Relaxed structures: Fm-3m TbTe(100) on Fm-3m TaN(100)

5 cells of TbTe(100) on 10 of TaN(100), with [031] along [01-2]; the film is strained by +1.0% and +1.0% in the plane and +0.0% along its normal. The learned potential PET-MAD placed the film on the substrate, for up to three pairs of terminations. DFT then relaxed up to 6 Å on each side of the interface, with the rest of the substrate held and the rest of the film rigid, and the same atoms of each slab alone.

The interface (60 N, 60 Ta, 20 Tb and 20 Te atoms), relaxed in r2SCAN+rVV10:
160
Lattice="3.1032 9.3095 0 -9.3095 3.1032 0 0 0 38.4" pbc="T T F"
N -6.484 3.003 7.284
N -3.381 3.003 7.284
N -0.277 3.003 7.284
N -6.484 6.106 7.284
N -3.381 6.106 7.284
N -0.277 6.106 7.284
N -6.484 9.209 7.284
N -3.381 9.209 7.284
N -0.277 9.209 7.284
N 2.826 9.209 7.284
Ta -1.831 1.448 7.645
Ta -8.037 4.551 7.645
Ta -4.934 4.551 7.645
Ta -1.831 4.551 7.645
Ta 1.272 4.551 7.645
Ta -4.934 7.654 7.645
Ta -1.831 7.654 7.645
Ta 1.272 7.654 7.645
Ta -4.934 10.757 7.645
Ta -1.831 10.757 7.645
Ta -6.444 3.025 9.57
Ta -3.341 3.025 9.57
Ta -0.238 3.025 9.57
Ta -6.444 6.128 9.57
Ta -3.341 6.128 9.57
Ta -0.238 6.128 9.57
Ta -6.444 9.231 9.57
Ta -3.341 9.231 9.57
Ta -0.238 9.231 9.57
Ta 2.865 9.231 9.57
N -1.789 1.476 9.822
N -7.995 4.58 9.822
N -4.892 4.58 9.822
N -1.789 4.58 9.822
N 1.314 4.58 9.822
N -4.892 7.683 9.822
N -1.789 7.683 9.822
N 1.314 7.683 9.822
N -4.892 10.786 9.822
N -1.789 10.786 9.822
N -6.507 3.011 11.825
N -3.404 3.011 11.825
N -0.301 3.011 11.825
N -6.507 6.114 11.825
N -3.404 6.114 11.825
N -0.301 6.114 11.825
N -6.507 9.217 11.825
N -3.404 9.217 11.825
N -0.301 9.217 11.825
N 2.802 9.217 11.825
Ta -1.844 1.462 12.037
Ta -8.05 4.565 12.037
Ta -4.947 4.565 12.037
Ta -1.844 4.565 12.037
Ta 1.259 4.565 12.037
Ta -4.947 7.668 12.037
Ta -1.844 7.668 12.037
Ta 1.259 7.668 12.037
Ta -4.947 10.771 12.037
Ta -1.844 10.771 12.037
Ta -3.18 2.977 14.022
Ta -6.537 3.139 14.041
Ta -0.273 3.145 14.032
Ta -6.343 6.058 14.027
Ta -0.091 6.076 14.039
Ta -3.358 6.239 14.03
Ta -3.207 9.14 14.043
Ta 3.003 9.164 14.031
Ta -6.493 9.291 14.039
Ta -0.264 9.344 14.043
N -4.778 4.516 14.242
N -1.838 10.918 14.166
N -1.637 1.428 14.27
N 1.426 4.512 14.316
N -8.066 4.695 14.276
N -1.802 4.702 14.29
N -1.627 7.618 14.277
N -4.924 7.751 14.279
N 1.307 7.779 14.286
N -4.771 10.685 14.252
N -6.541 3.064 16.226
N -3.256 3.056 16.243
N -3.386 6.204 16.237
N -3.266 9.139 16.236
N 2.976 9.233 16.233
N -0.269 3.14 16.283
N -6.394 6.094 16.252
N -0.089 6.083 16.327
N -6.505 9.194 16.278
N -0.161 9.29 16.252
Ta -1.8 10.836 16.328
Ta -4.85 4.567 16.441
Ta -1.65 1.475 16.469
Ta -8.038 4.678 16.52
Ta -1.81 4.685 16.524
Ta -1.705 7.596 16.475
Ta -4.949 7.7 16.534
Ta 1.381 7.729 16.531
Ta -4.902 10.71 16.451
Ta 1.38 4.469 16.62
Ta -6.178 3.102 18.328
Ta -3.418 9.485 18.348
Ta -3.267 2.836 18.362
Ta -0.424 9.124 18.374
Ta -0.242 2.944 18.493
Ta -3.198 6.091 18.493
Ta -6.262 6.166 18.48
Ta -0.335 6.231 18.511
Ta 2.814 9.25 18.489
Ta -6.347 9.416 18.484
N -1.747 10.77 18.583
N -7.868 4.539 18.739
N -4.702 4.555 18.741
N -1.852 1.348 18.767
N -1.782 4.476 18.822
N 1.359 4.607 18.809
N 1.262 7.741 18.836
N -4.771 7.783 18.777
N -1.96 7.773 18.786
N -4.809 11.023 18.75
Tb -7.735 3.298 20.92
Tb -3.523 7.939 20.946
Tb -3.06 4.302 21.037
Tb 1.032 9.045 21.047
Tb 1.344 4.629 21.099
Te -0.591 2.387 21.594
Te -5.748 5.757 21.57
Te -0.877 6.555 21.616
Te -5.997 9.934 21.587
Te -1.801 10.823 21.589
Tb -1.758 10.825 24.532
Tb -0.512 2.151 24.612
Te -7.366 3.373 24.583
Te -3.01 4.019 24.567
Tb -5.5 5.866 24.604
Tb -1.126 6.482 24.616
Te -3.616 8.321 24.586
Te 0.743 8.973 24.572
Tb -6.103 10.194 24.605
Te 1.344 4.622 24.68
Te -0.53 2.134 27.572
Te -5.495 5.858 27.572
Te -1.15 6.478 27.572
Te -6.115 10.202 27.572
Te -1.771 10.823 27.572
Tb -7.356 3.372 27.966
Tb -3.012 3.992 27.966
Tb 1.333 4.613 27.966
Tb -3.632 8.337 27.966
Tb 0.712 8.957 27.966
Tb -0.534 2.134 30.494
Tb -5.499 5.858 30.494
Tb -1.155 6.479 30.494
Tb -6.12 10.203 30.494
Tb -1.776 10.823 30.494
Te -7.361 3.376 31.076
Te -3.016 3.997 31.076
Te 1.328 4.617 31.076
Te -3.637 8.341 31.076
Te 0.708 8.961 31.076

The slab of Fm-3m TaN(100) alone (60 N and 60 Ta atoms), relaxed in r2SCAN+rVV10:
120
Lattice="3.1032 9.3095 0 -9.3095 3.1032 0 0 0 25.6" pbc="T T F"
N -6.484 3.003 7.046
N -3.381 3.003 7.046
N -0.277 3.003 7.046
N -6.484 6.106 7.046
N -3.381 6.106 7.046
N -0.277 6.106 7.046
N -6.484 9.209 7.046
N -3.381 9.209 7.046
N -0.277 9.209 7.046
N 2.826 9.209 7.046
Ta -1.831 1.448 7.407
Ta -8.037 4.551 7.407
Ta -4.934 4.551 7.407
Ta -1.831 4.551 7.407
Ta 1.272 4.551 7.407
Ta -4.934 7.654 7.407
Ta -1.831 7.654 7.407
Ta 1.272 7.654 7.407
Ta -4.934 10.757 7.407
Ta -1.831 10.757 7.407
Ta -6.444 3.025 9.332
Ta -3.341 3.025 9.332
Ta -0.238 3.025 9.332
Ta -6.444 6.128 9.332
Ta -3.341 6.128 9.332
Ta -0.238 6.128 9.332
Ta -6.444 9.231 9.332
Ta -3.341 9.231 9.332
Ta -0.238 9.231 9.332
Ta 2.865 9.231 9.332
N -1.789 1.476 9.584
N -7.995 4.58 9.584
N -4.892 4.58 9.584
N -1.789 4.58 9.584
N 1.314 4.58 9.584
N -4.892 7.683 9.584
N -1.789 7.683 9.584
N 1.314 7.683 9.584
N -4.892 10.786 9.584
N -1.789 10.786 9.584
N -6.507 3.011 11.587
N -3.404 3.011 11.587
N -0.301 3.011 11.587
N -6.507 6.114 11.587
N -3.404 6.114 11.587
N -0.301 6.114 11.587
N -6.507 9.217 11.587
N -3.404 9.217 11.587
N -0.301 9.217 11.587
N 2.802 9.217 11.587
Ta -1.844 1.462 11.798
Ta -8.05 4.565 11.798
Ta -4.947 4.565 11.798
Ta -1.844 4.565 11.798
Ta 1.259 4.565 11.798
Ta -4.947 7.668 11.798
Ta -1.844 7.668 11.798
Ta 1.259 7.668 11.798
Ta -4.947 10.771 11.798
Ta -1.844 10.771 11.798
Ta -6.56 3.03 13.806
Ta -3.152 3.028 13.792
Ta -0.354 3.03 13.806
Ta -6.256 6.131 13.792
Ta -3.457 6.133 13.806
Ta -0.049 6.131 13.792
Ta -6.56 9.236 13.806
Ta -3.152 9.234 13.792
Ta -0.354 9.236 13.806
Ta 3.054 9.234 13.792
N -1.746 1.33 14.005
N -4.856 1.624 14.006
N -4.849 4.433 14.005
N 1.357 4.433 14.004
N -7.96 4.727 14.006
N -1.753 4.728 14.006
N -1.746 7.536 14.005
N -4.856 7.831 14.006
N 1.35 7.831 14.006
N -4.849 10.64 14.005
N -6.563 3.01 16.029
N -3.193 3.036 16.029
N -0.357 3.01 16.029
N -6.296 6.139 16.029
N -3.46 6.113 16.029
N -0.09 6.139 16.029
N -6.563 9.217 16.029
N -3.193 9.242 16.029
N -0.357 9.217 16.029
N 3.014 9.242 16.029
Ta -1.785 1.34 16.202
Ta -4.888 4.443 16.202
Ta 1.318 4.443 16.202
Ta -7.968 4.709 16.202
Ta -1.762 4.708 16.202
Ta -1.785 7.546 16.202
Ta -4.865 7.812 16.202
Ta 1.341 7.812 16.203
Ta -4.888 10.649 16.202
Ta -1.762 10.915 16.202
Ta -6.364 3.033 18.132
Ta -3.295 3.032 18.136
Ta -0.159 3.033 18.132
Ta -6.398 6.134 18.136
Ta -3.261 6.136 18.132
Ta -0.191 6.135 18.136
Ta -6.364 9.239 18.132
Ta -3.294 9.238 18.136
Ta -0.159 9.239 18.132
Ta 2.911 9.238 18.136
N -1.728 1.499 18.527
N -7.934 4.566 18.529
N -4.831 4.602 18.527
N -1.728 4.567 18.53
N 1.376 4.602 18.527
N -4.831 7.67 18.529
N -1.727 7.705 18.527
N 1.375 7.67 18.53
N -4.831 10.808 18.527
N -1.728 10.773 18.53

The strained slab of Fm-3m TbTe(100) alone (20 Tb and 20 Te atoms), relaxed in r2SCAN+rVV10:
40
Lattice="3.1032 9.3095 0 -9.3095 3.1032 0 0 0 23.04" pbc="T T F"
Te -0.538 2.121 6.538
Te -5.504 5.842 6.537
Te -1.157 6.464 6.538
Te -6.123 10.186 6.537
Te -1.778 10.807 6.538
Tb -7.367 3.358 7.2
Tb -3.022 3.984 7.2
Tb 1.325 4.601 7.199
Tb -3.64 8.323 7.2
Tb 0.707 8.947 7.2
Tb -0.537 2.117 9.636
Tb -5.5 5.843 9.634
Tb -1.161 6.464 9.636
Tb -6.122 10.191 9.634
Tb -1.78 10.809 9.635
Te -7.363 3.362 10.189
Te -3.019 3.979 10.189
Te 1.325 4.602 10.188
Te -3.642 8.327 10.189
Te 0.702 8.945 10.189
Te -0.541 2.123 12.939
Te -5.506 5.847 12.939
Te -1.162 6.468 12.939
Te -6.127 10.192 12.939
Te -1.783 10.812 12.939
Tb -7.368 3.361 13.333
Tb -3.023 3.982 13.333
Tb 1.321 4.603 13.333
Tb -3.644 8.326 13.333
Tb 0.701 8.947 13.333
Tb -0.546 2.124 15.862
Tb -5.511 5.848 15.862
Tb -1.167 6.468 15.862
Tb -6.131 10.192 15.862
Tb -1.787 10.813 15.862
Te -7.372 3.365 16.443
Te -3.028 3.986 16.443
Te 1.317 4.607 16.443
Te -3.648 8.33 16.443
Te 0.696 8.951 16.443
